Relaxed crystal structures

C6H6O4N2S (Cc), relaxed in r2SCAN+D4:
{"group": "Cc", "cell": {"a": 7.367, "b": 14.418, "c": 7.202, "beta": 94.23}, "sites": [["C", "4a", 0, 0.0345, 0], ["C", "4a", 0.0175, 0.0611, 0.5079], ["C", "4a", 0.1512, 0.0931, 0.019], ["C", "4a", 0.1893, 0.0994, 0.5431], ["C", "4a", 0.3222, 0.0534, 0.0527], ["C", "4a", 0.3409, 0.0424, 0.5669], ["H", "4a", -0.0048, 0.2524, 0.2348], ["H", "4a", 0.2029, 0.174, 0.5539], ["H", "4a", 0.2271, 0.2654, 0.2653], ["H", "4a", 0.441, 0.0976, 0.0634], ["H", "4a", 0.3976, 0.3957, 0.9902], ["H", "4a", 0.4747, 0.0721, 0.595], ["O", "4a", 0.207, 0.4697, 0.3672], ["O", "4a", 0.2765, 0.3629, 0.5725], ["O", "4a", 0.3223, 0.241, 0.9334], ["O", "4a", 0.4903, 0.2645, 0.352], ["N", "4a", 0.1136, 0.2665, 0.1758], ["N", "4a", 0.3147, 0.4295, 0.477], ["S", "4a", 0.143, 0.2153, 0.9815]]}

C2N4S2 (C2/m), relaxed in rev-vdW-DF2:
{"group": "C2/m", "cell": {"a": 7.55, "b": 10.33, "c": 3.75, "beta": 120.87}, "sites": [["C", "4i", 0.0984, 0, 0.0096], ["N", "8j", 0.1721, 0.1191, 0.0155], ["S", "4g", 0, 0.2188, 0]]}

C12N8S2 (C2/m), relaxed in r2SCAN+D4:
{"group": "C2/m", "cell": {"a": 13.515, "b": 14.923, "c": 4.806, "beta": 139.06}, "sites": [["C", "4i", 0.116, 0, 0.0174], ["C", "4i", 0.223, 0, 0.037], ["C", "8j", 0.0543, 0.0812, 0.0046], ["C", "8j", 0.2818, 0.0788, 0.0368], ["N", "8j", 0.0924, 0.1632, 0.0048], ["N", "8j", 0.3355, 0.1366, 0.0247], ["S", "4g", 0, 0.2332, 0]]}

C12N8S2 (C2/m), relaxed in r2SCAN+D4:
{"group": "C2/m", "cell": {"a": 9.012, "b": 13.218, "c": 5.292, "beta": 100.12}, "sites": [["C", "4g", 0, 0.2181, 0], ["C", "4g", 0, 0.1141, 0], ["C", "8j", -0.0895, 0.0543, 0.1461], ["C", "8j", -0.0811, 0.2783, 0.1509], ["N", "8j", -0.1407, 0.3357, 0.264], ["N", "8j", -0.1813, 0.0932, 0.2914], ["S", "4i", -0.2605, 0, 0.4149]]}

C6O2N4S2 (P-1), relaxed in r2SCAN+D4:
{"group": "P-1", "cell": {"a": 8.446, "b": 7.664, "c": 4.94, "alpha": 48.11, "beta": 52.56, "gamma": 70.99}, "sites": [["S", "2i", 0.331, 0.2362, -0.0808], ["N", "2i", 0.1264, 0.3214, -0.0679], ["N", "2i", 0.3387, 0.0063, -0.0441], ["C", "2i", 0.0562, 0.1732, -0.0359], ["C", "2i", 0.179, -0.0085, -0.0227], ["C", "2i", -0.133, 0.1959, -0.0113], ["O", "2i", -0.2387, 0.3474, -0.0124]]}

C2N4S2 (P21/c), relaxed in r2SCAN+D4:
{"group": "P2_1/n", "cell": {"a": 6.374, "b": 3.709, "c": 11.42, "beta": 103.28}, "sites": [["S", "4e", 0.3256, 0.1716, 0.1053], ["N", "4e", 0.261, -0.0123, -0.0267], ["N", "4e", 0.0953, 0.2029, 0.1415], ["C", "4e", 0.0474, -0.061, -0.0481]]}

C12N8S2 (Pnnm), relaxed in r2SCAN+D4:
{"group": "Pnnm", "cell": {"a": 8.595, "b": 5.325, "c": 13.698}, "sites": [["C", "4e", 0, 0, 0.2105], ["C", "4e", 0, 0, 0.1103], ["C", "8h", 0.0928, 0.1708, 0.0525], ["C", "8h", 0.0842, 0.1742, 0.2683], ["N", "8h", 0.1449, 0.3064, 0.3235], ["N", "8h", 0.1868, 0.343, 0.0901], ["S", "4g", 0.2674, 0.49, 0]]}

C12N8S2 (Cmcm), relaxed in r2SCAN+D4:
{"group": "Cmcm", "cell": {"a": 13.211, "b": 15.032, "c": 6.477}, "sites": [["C", "8g", 0.2185, 0.1224, 0.25], ["C", "8g", 0.1144, 0.1223, 0.25], ["C", "8g", 0.0544, 0.2026, 0.25], ["C", "8g", 0.0545, 0.0415, 0.25], ["C", "8g", 0.2785, 0.2008, 0.25], ["C", "8g", 0.2783, 0.0441, 0.25], ["N", "8g", 0.3357, 0.2589, 0.25], ["N", "8g", 0.3339, -0.0153, 0.25], ["N", "8g", 0.0932, 0.284, 0.25], ["N", "8g", 0.0933, -0.0399, 0.25], ["S", "4c", 0, 0.3537, 0.25], ["S", "4c", 0, -0.1101, 0.25]]}
